Relaxed structures: Pnma Ni2Si(001) on P21 HfZrO4(001) [ferroelectric hafnia (100)]

4 cells of Ni2Si(001) on 3 of HfZrO4(001), with [100] along [100]; the film is strained by +2.6% and +2.6% in the plane and −1.7% along its normal. The learned potential PET-MAD placed the film on the substrate, for up to three pairs of terminations. DFT then relaxed up to 6 Å on each side of the interface, with the rest of the substrate held and the rest of the film rigid, and the same atoms of each slab alone.

The interface (24 Hf, 64 Ni, 96 O, 32 Si and 24 Zr atoms), relaxed in r2SCAN+rVV10:
240
Lattice="5.0394 0 0 0 15.181 0 0 0 48" pbc="T T F"
O 5.006 1.251 6.685
O 5.006 6.311 6.685
O 5.006 11.371 6.685
O 2.551 3.938 6.859
O 2.551 8.998 6.859
O 2.551 14.058 6.859
Zr 3.819 2.526 7.642
Zr 3.819 7.587 7.642
Zr 3.819 12.647 7.642
Zr 1.22 0.051 7.793
Zr 1.22 5.111 7.793
Zr 1.22 10.171 7.793
O 2.286 1.614 8.495
O 2.286 6.674 8.495
O 2.286 11.734 8.495
O 4.958 3.786 8.766
O 4.958 8.847 8.766
O 4.958 13.907 8.766
O 4.916 1.265 9.289
O 4.916 6.325 9.289
O 4.916 11.386 9.289
O 2.312 4.186 9.613
O 2.312 9.246 9.613
O 2.312 14.306 9.613
Hf 1.201 2.529 10.22
Hf 1.201 7.589 10.22
Hf 1.201 12.649 10.22
Hf 3.86 0.02 10.538
Hf 3.86 5.081 10.538
Hf 3.86 10.141 10.538
O 2.828 1.747 11.114
O 2.828 6.807 11.114
O 2.828 11.868 11.114
O 0.189 3.791 11.523
O 0.189 8.852 11.523
O 0.189 13.912 11.523
O 0.182 1.266 11.84
O 0.182 6.327 11.84
O 0.182 11.387 11.84
O 2.894 4.362 12.326
O 2.894 9.422 12.326
O 2.894 14.483 12.326
Zr 3.859 2.51 12.857
Zr 3.859 7.57 12.857
Zr 3.859 12.63 12.857
Zr 1.175 5.04 13.187
Zr 1.175 10.1 13.187
Zr 1.175 15.16 13.187
O 2.14 1.832 13.717
O 2.14 6.892 13.717
O 2.14 11.953 13.717
O 4.842 3.784 14.26
O 4.842 8.844 14.26
O 4.842 13.904 14.26
O 4.833 1.252 14.43
O 4.833 6.313 14.43
O 4.833 11.373 14.43
O 2.173 4.335 14.955
O 2.173 9.395 14.955
O 2.173 14.456 14.955
Hf 1.164 2.516 15.477
Hf 1.164 7.576 15.477
Hf 1.164 12.637 15.477
Hf 3.871 5.046 15.813
Hf 3.871 10.106 15.813
Hf 3.871 15.167 15.813
O 2.862 1.805 16.335
O 2.862 6.865 16.335
O 2.862 11.925 16.335
O 0.202 3.782 16.86
O 0.202 8.843 16.86
O 0.202 13.903 16.86
O 0.193 1.254 17.03
O 0.193 6.314 17.03
O 0.193 11.374 17.03
O 2.895 4.362 17.573
O 2.895 9.422 17.573
O 2.895 14.483 17.573
Zr 3.86 2.51 18.103
Zr 3.86 7.57 18.103
Zr 3.86 12.63 18.103
Zr 1.176 5.04 18.434
Zr 1.176 10.1 18.434
Zr 1.176 15.16 18.434
O 2.141 1.832 18.964
O 2.141 6.892 18.964
O 2.141 11.953 18.964
O 4.843 3.784 19.507
O 4.843 8.844 19.507
O 4.843 13.904 19.507
O 4.834 1.252 19.677
O 4.834 6.313 19.677
O 4.834 11.373 19.677
O 2.174 4.335 20.202
O 2.174 9.395 20.202
O 2.174 14.456 20.202
Hf 1.165 2.516 20.724
Hf 1.165 7.576 20.724
Hf 1.165 12.637 20.724
Hf 3.872 5.046 21.06
Hf 3.872 10.106 21.06
Hf 3.872 15.167 21.06
O 2.863 1.805 21.582
O 2.863 6.865 21.582
O 2.863 11.925 21.582
O 0.208 8.869 22.031
O 0.19 3.783 22.09
O 0.186 13.903 22.072
O 0.15 1.251 22.345
O 0.185 11.381 22.347
O 0.209 6.317 22.358
O 2.859 4.311 22.79
O 2.902 9.364 22.815
O 2.862 14.442 22.821
Zr 3.794 2.516 23.402
Zr 3.913 7.591 23.377
Zr 3.869 12.663 23.36
Zr 1.224 10.104 23.645
Zr 1.186 0.021 23.69
Zr 1.178 4.979 23.709
O 2.111 1.771 24.245
O 2.222 11.868 24.249
O 2.367 6.66 24.358
O 0.126 8.716 24.535
O 4.861 3.753 24.687
O 4.913 13.896 24.658
O 4.819 1.204 25.127
O 4.934 6.326 25.115
O 4.86 11.275 25.171
O 2.262 4.079 25.38
O 2.509 9.234 25.451
O 2.262 14.377 25.496
Hf 1.214 12.697 25.874
Hf 1.323 7.639 25.96
Hf 1.07 2.553 26.111
Hf 3.671 5.155 26.208
Hf 3.84 0.019 26.47
Hf 3.676 10.293 26.619
O 2.571 1.512 26.864
O 2.308 6.339 27.053
O 0.258 8.984 27.104
O 2.427 11.76 27.094
O 0.217 4.217 27.171
O 4.873 13.429 27.189
Si 4.953 1.398 28.646
Si 4.888 4.813 28.744
Si 4.897 8.841 28.745
Ni 2.372 1.356 28.843
Si 4.7 12.909 28.807
Ni 2.635 5.103 28.889
Ni 2.444 12.715 28.944
Ni 2.719 8.931 29.066
Ni 4.362 6.897 29.644
Ni 4.277 10.847 29.61
Ni 3.992 14.769 29.745
Ni 4.034 3.121 29.853
Si 1.783 3.235 29.983
Si 1.712 14.632 29.958
Si 2.091 7.013 30.096
Si 1.976 10.798 30.088
Ni 0.806 5.167 30.711
Ni 0.805 8.894 30.723
Ni 0.712 12.676 30.732
Ni 0.669 1.337 30.754
Ni 3.244 12.703 31.319
Ni 3.182 1.33 31.383
Ni 3.295 5.139 31.379
Ni 3.304 8.925 31.455
Si 4.538 3.222 32.036
Si 4.56 7.022 31.958
Si 4.538 10.826 31.954
Si 4.497 14.615 31.98
Ni 1.796 3.246 32.278
Ni 1.798 7.029 32.327
Ni 1.781 10.822 32.326
Ni 1.768 14.598 32.268
Ni 0.053 1.316 33.175
Ni 0.086 5.134 33.167
Ni 0.077 8.926 33.176
Ni 0.047 12.721 33.16
Si 2.314 1.327 33.514
Si 2.349 5.127 33.514
Si 2.326 8.925 33.536
Si 2.335 12.723 33.504
Ni 3.609 3.231 34.139
Ni 3.609 7.026 34.139
Ni 3.609 10.822 34.139
Ni 3.609 14.617 34.139
Ni 1.09 3.229 34.767
Ni 1.09 7.025 34.767
Ni 1.09 10.82 34.767
Ni 1.09 14.615 34.767
Si 4.861 1.326 35.401
Si 4.861 5.121 35.401
Si 4.861 8.916 35.401
Si 4.861 12.711 35.401
Ni 2.566 1.345 35.757
Ni 2.566 5.14 35.757
Ni 2.566 8.935 35.757
Ni 2.566 12.73 35.757
Ni 4.263 3.228 36.576
Ni 4.263 7.023 36.576
Ni 4.263 10.819 36.576
Ni 4.263 14.614 36.576
Si 1.974 3.239 36.91
Si 1.974 7.034 36.91
Si 1.974 10.829 36.91
Si 1.974 14.625 36.91
Ni 0.672 1.336 37.575
Ni 0.672 5.131 37.575
Ni 0.672 8.926 37.575
Ni 0.672 12.722 37.575
Ni 3.198 1.337 38.213
Ni 3.198 5.132 38.213
Ni 3.198 8.927 38.213
Ni 3.198 12.723 38.213
Si 4.504 3.236 38.816
Si 4.504 7.031 38.816
Si 4.504 10.826 38.816
Si 4.504 14.621 38.816
Ni 1.718 3.234 39.094
Ni 1.718 7.03 39.094
Ni 1.718 10.825 39.094
Ni 1.718 14.62 39.094
Ni 5.023 1.338 40.057
Ni 5.023 5.133 40.057
Ni 5.023 8.928 40.057
Ni 5.023 12.724 40.057
Si 2.261 1.338 40.556
Si 2.261 5.133 40.556
Si 2.261 8.929 40.556
Si 2.261 12.724 40.556
Ni 3.546 3.235 40.823
Ni 3.546 7.03 40.823
Ni 3.546 10.826 40.823
Ni 3.546 14.621 40.823
Ni 1.005 3.236 41.3
Ni 1.005 7.032 41.3
Ni 1.005 10.827 41.3
Ni 1.005 14.622 41.3

The strained slab of Pnma Ni2Si(001) alone (64 Ni and 32 Si atoms), relaxed in r2SCAN+rVV10:
96
Lattice="5.0394 0 0 0 15.181 0 0 0 25.6" pbc="T T F"
Si 4.896 1.298 6.48
Si 4.896 5.092 6.48
Si 4.896 8.888 6.48
Si 4.896 12.683 6.48
Ni 2.523 1.298 6.791
Ni 2.523 5.093 6.791
Ni 2.523 8.888 6.791
Ni 2.523 12.683 6.791
Ni 4.17 3.195 7.514
Ni 4.171 6.99 7.513
Ni 4.17 10.786 7.513
Ni 4.171 14.581 7.513
Si 1.871 3.195 7.82
Si 1.874 6.99 7.821
Si 1.872 10.786 7.82
Si 1.874 14.581 7.822
Ni 0.709 1.297 8.56
Ni 0.709 5.093 8.56
Ni 0.709 8.888 8.56
Ni 0.709 12.684 8.56
Ni 3.251 1.297 9.179
Ni 3.251 5.093 9.179
Ni 3.252 8.887 9.179
Ni 3.252 12.683 9.179
Si 4.526 3.195 9.766
Si 4.526 6.99 9.766
Si 4.526 10.785 9.766
Si 4.526 14.581 9.766
Ni 1.778 3.195 10.101
Ni 1.778 6.99 10.102
Ni 1.778 10.786 10.101
Ni 1.778 14.581 10.102
Ni 0.048 1.297 10.977
Ni 0.048 5.093 10.977
Ni 0.048 8.888 10.977
Ni 0.048 12.683 10.977
Si 2.319 1.298 11.308
Si 2.319 5.093 11.308
Si 2.319 8.889 11.308
Si 2.319 12.684 11.308
Ni 3.603 3.197 11.936
Ni 3.603 6.992 11.936
Ni 3.603 10.787 11.936
Ni 3.603 14.583 11.936
Ni 1.085 3.195 12.564
Ni 1.085 6.99 12.564
Ni 1.085 10.786 12.564
Ni 1.085 14.581 12.564
Si 4.855 1.292 13.199
Si 4.855 5.087 13.199
Si 4.855 8.882 13.199
Si 4.855 12.677 13.199
Ni 2.561 1.31 13.554
Ni 2.561 5.106 13.554
Ni 2.561 8.901 13.554
Ni 2.561 12.696 13.554
Ni 4.257 3.194 14.373
Ni 4.257 6.989 14.373
Ni 4.257 10.785 14.373
Ni 4.257 14.58 14.373
Si 1.968 3.205 14.707
Si 1.968 7 14.707
Si 1.968 10.795 14.707
Si 1.968 14.591 14.707
Ni 0.666 1.302 15.373
Ni 0.666 5.097 15.373
Ni 0.666 8.892 15.373
Ni 0.666 12.688 15.373
Ni 3.192 1.303 16.01
Ni 3.192 5.098 16.01
Ni 3.192 8.893 16.01
Ni 3.192 12.688 16.01
Si 4.498 3.202 16.614
Si 4.498 6.997 16.614
Si 4.498 10.792 16.614
Si 4.498 14.587 16.614
Ni 1.712 3.2 16.891
Ni 1.712 6.995 16.891
Ni 1.712 10.791 16.891
Ni 1.712 14.586 16.891
Ni 5.017 1.304 17.855
Ni 5.017 5.099 17.855
Ni 5.017 8.894 17.855
Ni 5.017 12.69 17.855
Si 2.255 1.304 18.353
Si 2.255 5.099 18.353
Si 2.255 8.895 18.353
Si 2.255 12.69 18.353
Ni 3.54 3.201 18.62
Ni 3.54 6.996 18.62
Ni 3.54 10.792 18.62
Ni 3.54 14.587 18.62
Ni 0.999 3.202 19.097
Ni 0.999 6.997 19.097
Ni 0.999 10.793 19.097
Ni 0.999 14.588 19.097

The interface (24 Hf, 64 Ni, 96 O, 32 Si and 24 Zr atoms), relaxed in r2SCAN+rVV10:
240
Lattice="5.0394 0 0 0 15.181 0 0 0 48" pbc="T T F"
O 0.007 1.216 6.732
O 0.007 6.276 6.732
O 0.007 11.337 6.732
O 2.485 3.902 6.921
O 2.485 8.962 6.921
O 2.485 14.022 6.921
Hf 1.207 2.496 7.661
Hf 1.207 7.556 7.661
Hf 1.207 12.617 7.661
Hf 3.809 0.032 7.843
Hf 3.809 5.092 7.843
Hf 3.809 10.152 7.843
O 2.71 1.572 8.528
O 2.71 6.633 8.528
O 2.71 11.693 8.528
O 0.101 3.769 8.769
O 0.101 8.83 8.769
O 0.101 13.89 8.769
O 0.096 1.246 9.315
O 0.096 6.306 9.315
O 0.096 11.366 9.315
O 2.776 4.206 9.656
O 2.776 9.267 9.656
O 2.776 14.327 9.656
Zr 3.832 2.51 10.272
Zr 3.832 7.57 10.272
Zr 3.832 12.63 10.272
Zr 1.189 0.005 10.563
Zr 1.189 5.065 10.563
Zr 1.189 10.126 10.563
O 2.172 1.769 11.153
O 2.172 6.83 11.153
O 2.172 11.89 11.153
O 4.861 3.786 11.586
O 4.861 8.846 11.586
O 4.861 13.906 11.586
O 4.843 1.26 11.89
O 4.843 6.321 11.89
O 4.843 11.381 11.89
O 2.172 4.335 12.369
O 2.172 9.395 12.369
O 2.172 14.456 12.369
Hf 1.163 2.516 12.891
Hf 1.163 7.576 12.891
Hf 1.163 12.637 12.891
Hf 3.87 5.046 13.226
Hf 3.87 10.106 13.226
Hf 3.87 15.167 13.226
O 2.861 1.805 13.748
O 2.861 6.865 13.748
O 2.861 11.925 13.748
O 0.201 3.782 14.274
O 0.201 8.843 14.274
O 0.201 13.903 14.274
O 0.192 1.254 14.444
O 0.192 6.314 14.444
O 0.192 11.374 14.444
O 2.894 4.362 14.986
O 2.894 9.422 14.986
O 2.894 14.483 14.986
Zr 3.859 2.51 15.517
Zr 3.859 7.57 15.517
Zr 3.859 12.63 15.517
Zr 1.175 5.04 15.847
Zr 1.175 10.1 15.847
Zr 1.175 15.16 15.847
O 2.14 1.832 16.378
O 2.14 6.892 16.378
O 2.14 11.953 16.378
O 4.842 3.784 16.921
O 4.842 8.844 16.921
O 4.842 13.904 16.921
O 4.833 1.252 17.09
O 4.833 6.313 17.09
O 4.833 11.373 17.09
O 2.173 4.335 17.616
O 2.173 9.395 17.616
O 2.173 14.456 17.616
Hf 1.164 2.516 18.138
Hf 1.164 7.576 18.138
Hf 1.164 12.637 18.138
Hf 3.871 5.046 18.473
Hf 3.871 10.106 18.473
Hf 3.871 15.167 18.473
O 2.862 1.805 18.995
O 2.862 6.865 18.995
O 2.862 11.925 18.995
O 0.202 3.782 19.521
O 0.202 8.843 19.521
O 0.202 13.903 19.521
O 0.193 1.254 19.69
O 0.193 6.314 19.69
O 0.193 11.374 19.69
O 2.895 4.362 20.233
O 2.895 9.422 20.233
O 2.895 14.483 20.233
Zr 3.86 2.51 20.764
Zr 3.86 7.57 20.764
Zr 3.86 12.63 20.764
Zr 1.176 5.04 21.094
Zr 1.176 10.1 21.094
Zr 1.176 15.16 21.094
O 2.141 1.832 21.624
O 2.141 6.892 21.624
O 2.141 11.953 21.624
O 4.839 3.794 22.128
O 4.837 8.866 22.115
O 4.855 13.909 22.121
O 4.862 1.252 22.386
O 4.804 6.332 22.377
O 4.838 11.383 22.403
O 2.185 4.308 22.826
O 2.191 9.341 22.867
O 2.202 14.42 22.867
Hf 1.214 2.512 23.411
Hf 1.097 7.616 23.399
Hf 1.149 12.674 23.408
Hf 3.859 0.012 23.735
Hf 3.867 5.01 23.707
Hf 3.842 10.131 23.73
O 2.84 1.725 24.285
O 2.738 11.834 24.335
O 2.562 6.648 24.471
O 0.205 3.8 24.663
O 0.108 8.882 24.668
O 0.167 13.936 24.69
O 5.027 6.372 25.007
O 0.169 1.283 25.072
O 0.086 11.372 25.127
O 2.862 4.123 25.362
O 2.818 9.302 25.502
O 2.886 14.418 25.542
Zr 1.393 5.251 25.999
Zr 3.778 12.695 26.082
Zr 3.963 2.594 26.157
Zr 3.751 7.649 26.181
Zr 1.218 0.067 26.343
Zr 1.255 10.199 26.358
O 2.376 1.637 26.882
O 2.295 11.748 27.041
O 2.638 6.254 27.131
O 0.519 8.344 27.066
O 0.002 4.297 27.16
O 0.332 13.55 27.198
Si 4.875 1.233 28.623
Si 5.008 8.728 28.64
Si 4.963 12.919 28.724
Ni 2.4 1.235 28.805
Si 4.793 4.813 28.763
Ni 2.708 12.67 28.811
Ni 2.538 5.108 28.895
Ni 2.822 8.843 28.977
Ni 4.565 10.784 29.403
Ni 4.345 6.864 29.681
Ni 4.02 3.028 29.769
Ni 4.063 14.632 29.805
Si 1.757 3.161 29.919
Si 1.812 14.532 29.927
Si 2.267 10.74 30.032
Si 2.056 6.99 30.057
Ni 0.707 1.249 30.699
Ni 0.8 5.1 30.706
Ni 0.891 8.884 30.66
Ni 0.902 12.552 30.659
Ni 3.237 1.248 31.334
Ni 3.317 5.054 31.309
Ni 3.384 12.6 31.288
Ni 3.384 8.831 31.389
Si 4.648 10.732 31.826
Si 4.576 3.14 31.961
Si 4.621 6.939 31.953
Si 4.606 14.53 31.981
Ni 1.84 3.163 32.223
Ni 1.866 14.505 32.219
Ni 1.861 6.948 32.286
Ni 1.883 10.728 32.261
Ni 0.123 1.252 33.127
Ni 0.13 5.035 33.122
Ni 0.15 8.858 33.12
Ni 0.149 12.61 33.102
Si 2.425 12.63 33.447
Si 2.382 1.247 33.465
Si 2.406 5.04 33.463
Si 2.403 8.843 33.483
Ni 3.681 3.147 34.088
Ni 3.681 6.942 34.088
Ni 3.681 10.737 34.088
Ni 3.681 14.533 34.088
Ni 1.162 3.145 34.716
Ni 1.162 6.94 34.716
Ni 1.162 10.736 34.716
Ni 1.162 14.531 34.716
Si 4.933 1.242 35.351
Si 4.933 5.037 35.351
Si 4.933 8.832 35.351
Si 4.933 12.627 35.351
Ni 2.638 1.26 35.706
Ni 2.638 5.056 35.706
Ni 2.638 8.851 35.706
Ni 2.638 12.646 35.706
Ni 4.335 3.144 36.525
Ni 4.335 6.939 36.525
Ni 4.335 10.735 36.525
Ni 4.335 14.53 36.525
Si 2.046 3.155 36.859
Si 2.046 6.95 36.859
Si 2.046 10.745 36.859
Si 2.046 14.541 36.859
Ni 0.744 1.252 37.525
Ni 0.744 5.047 37.525
Ni 0.744 8.842 37.525
Ni 0.744 12.637 37.525
Ni 3.27 1.253 38.162
Ni 3.27 5.048 38.162
Ni 3.27 8.843 38.162
Ni 3.27 12.638 38.162
Si 4.576 3.152 38.766
Si 4.576 6.947 38.766
Si 4.576 10.742 38.766
Si 4.576 14.537 38.766
Ni 1.79 3.15 39.043
Ni 1.79 6.945 39.043
Ni 1.79 10.741 39.043
Ni 1.79 14.536 39.043
Ni 0.055 1.254 40.007
Ni 0.055 5.049 40.007
Ni 0.055 8.844 40.007
Ni 0.055 12.639 40.007
Si 2.333 1.254 40.505
Si 2.333 5.049 40.505
Si 2.333 8.845 40.505
Si 2.333 12.64 40.505
Ni 3.618 3.151 40.772
Ni 3.618 6.946 40.772
Ni 3.618 10.742 40.772
Ni 3.618 14.537 40.772
Ni 1.077 3.152 41.249
Ni 1.077 6.947 41.249
Ni 1.077 10.742 41.249
Ni 1.077 14.538 41.249

The interface (24 Hf, 64 Ni, 96 O, 32 Si and 24 Zr atoms), relaxed in r2SCAN+rVV10:
240
Lattice="5.0394 0 0 0 15.181 0 0 0 48" pbc="T T F"
O 0.007 1.216 6.777
O 0.007 6.276 6.777
O 0.007 11.337 6.777
O 2.485 3.902 6.967
O 2.485 8.962 6.967
O 2.485 14.022 6.967
Hf 1.207 2.496 7.707
Hf 1.207 7.556 7.707
Hf 1.207 12.617 7.707
Hf 3.809 0.032 7.889
Hf 3.809 5.092 7.889
Hf 3.809 10.152 7.889
O 2.71 1.572 8.573
O 2.71 6.633 8.573
O 2.71 11.693 8.573
O 0.101 3.769 8.815
O 0.101 8.83 8.815
O 0.101 13.89 8.815
O 0.096 1.246 9.361
O 0.096 6.306 9.361
O 0.096 11.366 9.361
O 2.776 4.206 9.702
O 2.776 9.267 9.702
O 2.776 14.327 9.702
Zr 3.832 2.51 10.317
Zr 3.832 7.57 10.317
Zr 3.832 12.63 10.317
Zr 1.189 0.005 10.609
Zr 1.189 5.065 10.609
Zr 1.189 10.126 10.609
O 2.172 1.769 11.199
O 2.172 6.83 11.199
O 2.172 11.89 11.199
O 4.861 3.786 11.632
O 4.861 8.846 11.632
O 4.861 13.906 11.632
O 4.843 1.26 11.936
O 4.843 6.321 11.936
O 4.843 11.381 11.936
O 2.172 4.335 12.415
O 2.172 9.395 12.415
O 2.172 14.456 12.415
Hf 1.163 2.516 12.937
Hf 1.163 7.576 12.937
Hf 1.163 12.637 12.937
Hf 3.87 5.046 13.272
Hf 3.87 10.106 13.272
Hf 3.87 15.167 13.272
O 2.861 1.805 13.794
O 2.861 6.865 13.794
O 2.861 11.925 13.794
O 0.201 3.782 14.32
O 0.201 8.843 14.32
O 0.201 13.903 14.32
O 0.192 1.254 14.489
O 0.192 6.314 14.489
O 0.192 11.374 14.489
O 2.894 4.362 15.032
O 2.894 9.422 15.032
O 2.894 14.483 15.032
Zr 3.859 2.51 15.563
Zr 3.859 7.57 15.563
Zr 3.859 12.63 15.563
Zr 1.175 5.04 15.893
Zr 1.175 10.1 15.893
Zr 1.175 15.16 15.893
O 2.14 1.832 16.424
O 2.14 6.892 16.424
O 2.14 11.953 16.424
O 4.842 3.784 16.966
O 4.842 8.844 16.966
O 4.842 13.904 16.966
O 4.833 1.252 17.136
O 4.833 6.313 17.136
O 4.833 11.373 17.136
O 2.173 4.335 17.662
O 2.173 9.395 17.662
O 2.173 14.456 17.662
Hf 1.164 2.516 18.184
Hf 1.164 7.576 18.184
Hf 1.164 12.637 18.184
Hf 3.871 5.046 18.519
Hf 3.871 10.106 18.519
Hf 3.871 15.167 18.519
O 2.862 1.805 19.041
O 2.862 6.865 19.041
O 2.862 11.925 19.041
O 0.202 3.782 19.567
O 0.202 8.843 19.567
O 0.202 13.903 19.567
O 0.193 1.254 19.736
O 0.193 6.314 19.736
O 0.193 11.374 19.736
O 2.895 4.362 20.279
O 2.895 9.422 20.279
O 2.895 14.483 20.279
Zr 3.86 2.51 20.81
Zr 3.86 7.57 20.81
Zr 3.86 12.63 20.81
Zr 1.176 5.04 21.14
Zr 1.176 10.1 21.14
Zr 1.176 15.16 21.14
O 2.141 1.832 21.67
O 2.141 6.892 21.67
O 2.141 11.953 21.67
O 4.844 3.791 22.165
O 4.846 8.854 22.17
O 4.85 13.906 22.187
O 4.837 6.316 22.436
O 4.856 11.375 22.443
O 4.846 1.249 22.451
O 2.189 4.284 22.874
O 2.191 9.37 22.9
O 2.19 14.433 22.907
Hf 1.156 7.601 23.432
Hf 1.188 2.513 23.454
Hf 1.18 12.661 23.459
Hf 3.848 5.013 23.752
Hf 3.831 10.158 23.778
Hf 3.859 15.161 23.795
O 2.753 6.738 24.328
O 2.845 11.924 24.304
O 2.796 1.704 24.352
O 0.134 3.756 24.709
O 0.11 8.857 24.726
O 0.176 13.902 24.778
O 0.151 6.302 25.12
O 0.138 1.221 25.163
O 0.146 11.341 25.195
O 2.774 4.188 25.453
O 2.736 9.294 25.504
O 2.827 14.41 25.565
Zr 3.807 7.644 25.995
Zr 3.859 2.567 26.122
Zr 3.858 12.687 26.142
Zr 1.231 5.058 26.358
Zr 1.204 15.173 26.437
Zr 1.127 10.032 26.497
O 2.373 11.594 26.932
O 2.098 1.781 27.033
O 2.604 6.444 27.141
O 4.943 3.879 27.204
O 0.062 8.48 27.332
O 0.005 13.898 27.398
Ni 3.585 11.251 28.445
Ni 3.743 14.957 28.439
Ni 3.791 7.497 28.617
Si 2.576 1.786 28.744
Ni 3.77 3.786 28.652
Si 2.478 5.612 28.958
Si 2.503 9.344 29.162
Si 2.501 13.184 29.191
Ni 0.079 1.713 29.292
Ni 0.193 9.456 29.267
Ni 0.175 13.088 29.28
Ni 0.267 5.588 29.422
Ni 1.892 0.002 30.057
Ni 1.908 3.571 30.097
Ni 1.919 7.432 30.223
Ni 1.803 11.261 30.234
Si 4.585 11.258 30.509
Si 4.697 15.05 30.545
Si 4.775 3.627 30.632
Si 4.761 7.469 30.612
Ni 3.369 1.776 31.209
Ni 3.421 5.5 31.166
Ni 3.415 9.341 31.24
Ni 3.412 13.186 31.243
Ni 0.848 1.758 31.787
Ni 0.903 5.529 31.849
Ni 0.877 9.332 31.797
Ni 0.875 13.196 31.76
Si 2.159 3.64 32.388
Si 2.148 15.061 32.375
Si 2.16 7.446 32.459
Si 2.158 11.259 32.458
Ni 4.419 3.644 32.817
Ni 4.426 7.442 32.803
Ni 4.456 11.249 32.765
Ni 4.422 15.056 32.784
Ni 2.696 1.754 33.624
Ni 2.723 5.537 33.624
Ni 2.708 9.353 33.639
Ni 2.703 13.166 33.624
Si 4.998 1.757 33.962
Si 4.998 5.553 33.962
Si 4.998 9.348 33.962
Si 4.998 13.143 33.962
Ni 1.225 3.662 34.596
Ni 1.225 7.457 34.596
Ni 1.225 11.252 34.596
Ni 1.225 15.047 34.596
Ni 3.747 3.659 35.226
Ni 3.747 7.454 35.226
Ni 3.747 11.249 35.226
Ni 3.747 15.044 35.226
Si 2.482 1.755 35.861
Si 2.482 5.551 35.861
Si 2.482 9.346 35.861
Si 2.482 13.141 35.861
Ni 0.184 1.775 36.215
Ni 0.184 5.571 36.215
Ni 0.184 9.366 36.215
Ni 0.184 13.161 36.215
Ni 1.886 3.659 37.03
Ni 1.886 7.454 37.03
Ni 1.886 11.25 37.03
Ni 1.886 15.045 37.03
Si 4.642 3.667 37.423
Si 4.642 7.462 37.423
Si 4.642 11.258 37.423
Si 4.642 15.053 37.423
Ni 3.363 1.766 38.025
Ni 3.363 5.561 38.025
Ni 3.363 9.356 38.025
Ni 3.363 13.152 38.025
Ni 0.836 1.767 38.608
Ni 0.836 5.562 38.608
Ni 0.836 9.357 38.608
Ni 0.836 13.152 38.608
Si 2.155 3.662 39.253
Si 2.155 7.457 39.253
Si 2.155 11.253 39.253
Si 2.155 15.048 39.253
Ni 4.356 3.663 39.7
Ni 4.356 7.458 39.7
Ni 4.356 11.254 39.7
Ni 4.356 15.049 39.7
Ni 2.733 1.765 40.464
Ni 2.733 5.56 40.464
Ni 2.733 9.355 40.464
Ni 2.733 13.15 40.464
Si 0.047 1.764 40.832
Si 0.047 5.559 40.832
Si 0.047 9.354 40.832
Si 0.047 13.149 40.832
Ni 1.224 3.661 41.246
Ni 1.224 7.456 41.246
Ni 1.224 11.252 41.246
Ni 1.224 15.047 41.246

The strained slab of Pnma Ni2Si(001) alone (64 Ni and 32 Si atoms), relaxed in r2SCAN+rVV10:
96
Lattice="5.0394 0 0 0 15.181 0 0 0 25.92" pbc="T T F"
Ni 3.784 3.65 6.635
Ni 3.785 7.448 6.634
Ni 3.784 11.242 6.635
Ni 3.784 15.039 6.635
Si 2.584 1.754 7.031
Si 2.588 5.549 7.031
Si 2.585 9.345 7.031
Si 2.587 13.14 7.031
Ni 0.26 1.754 7.424
Ni 0.259 5.55 7.424
Ni 0.26 9.345 7.424
Ni 0.259 13.14 7.424
Ni 1.878 3.653 8.184
Ni 1.878 7.447 8.184
Ni 1.878 11.243 8.184
Ni 1.878 15.037 8.185
Si 4.714 3.652 8.621
Si 4.714 7.447 8.621
Si 4.714 11.243 8.621
Si 4.714 15.037 8.621
Ni 3.389 1.754 9.245
Ni 3.39 5.55 9.245
Ni 3.39 9.345 9.245
Ni 3.389 13.14 9.245
Ni 0.88 1.754 9.867
Ni 0.88 5.549 9.867
Ni 0.88 9.345 9.867
Ni 0.88 13.14 9.867
Si 2.171 3.652 10.451
Si 2.171 7.448 10.45
Si 2.171 11.243 10.451
Si 2.171 15.038 10.451
Ni 4.438 3.651 10.836
Ni 4.438 7.447 10.836
Ni 4.438 11.242 10.836
Ni 4.438 15.037 10.836
Ni 2.724 1.756 11.674
Ni 2.724 5.551 11.674
Ni 2.724 9.346 11.674
Ni 2.724 13.142 11.674
Si 5.013 1.754 12.009
Si 5.013 5.549 12.009
Si 5.013 9.344 12.009
Si 5.013 13.14 12.009
Ni 1.24 3.658 12.643
Ni 1.24 7.453 12.643
Ni 1.24 11.249 12.643
Ni 1.24 15.044 12.643
Ni 3.761 3.655 13.274
Ni 3.761 7.45 13.274
Ni 3.761 11.246 13.274
Ni 3.761 15.041 13.274
Si 2.496 1.752 13.908
Si 2.496 5.547 13.908
Si 2.496 9.342 13.908
Si 2.496 13.138 13.908
Ni 0.199 1.772 14.262
Ni 0.199 5.567 14.262
Ni 0.199 9.362 14.262
Ni 0.199 13.158 14.262
Ni 1.9 3.656 15.077
Ni 1.9 7.451 15.077
Ni 1.9 11.246 15.077
Ni 1.9 15.041 15.077
Si 4.657 3.664 15.471
Si 4.657 7.459 15.471
Si 4.657 11.254 15.471
Si 4.657 15.049 15.471
Ni 3.378 1.762 16.073
Ni 3.378 5.558 16.073
Ni 3.378 9.353 16.073
Ni 3.378 13.148 16.073
Ni 0.851 1.763 16.655
Ni 0.851 5.558 16.655
Ni 0.851 9.354 16.655
Ni 0.851 13.149 16.655
Si 2.169 3.659 17.3
Si 2.169 7.454 17.3
Si 2.169 11.249 17.3
Si 2.169 15.044 17.3
Ni 4.37 3.66 17.747
Ni 4.37 7.455 17.747
Ni 4.37 11.25 17.747
Ni 4.37 15.045 17.747
Ni 2.748 1.761 18.512
Ni 2.748 5.557 18.512
Ni 2.748 9.352 18.512
Ni 2.748 13.147 18.512
Si 0.061 1.76 18.879
Si 0.061 5.555 18.879
Si 0.061 9.351 18.879
Si 0.061 13.146 18.879
Ni 1.238 3.658 19.294
Ni 1.238 7.453 19.294
Ni 1.238 11.248 19.294
Ni 1.238 15.043 19.294
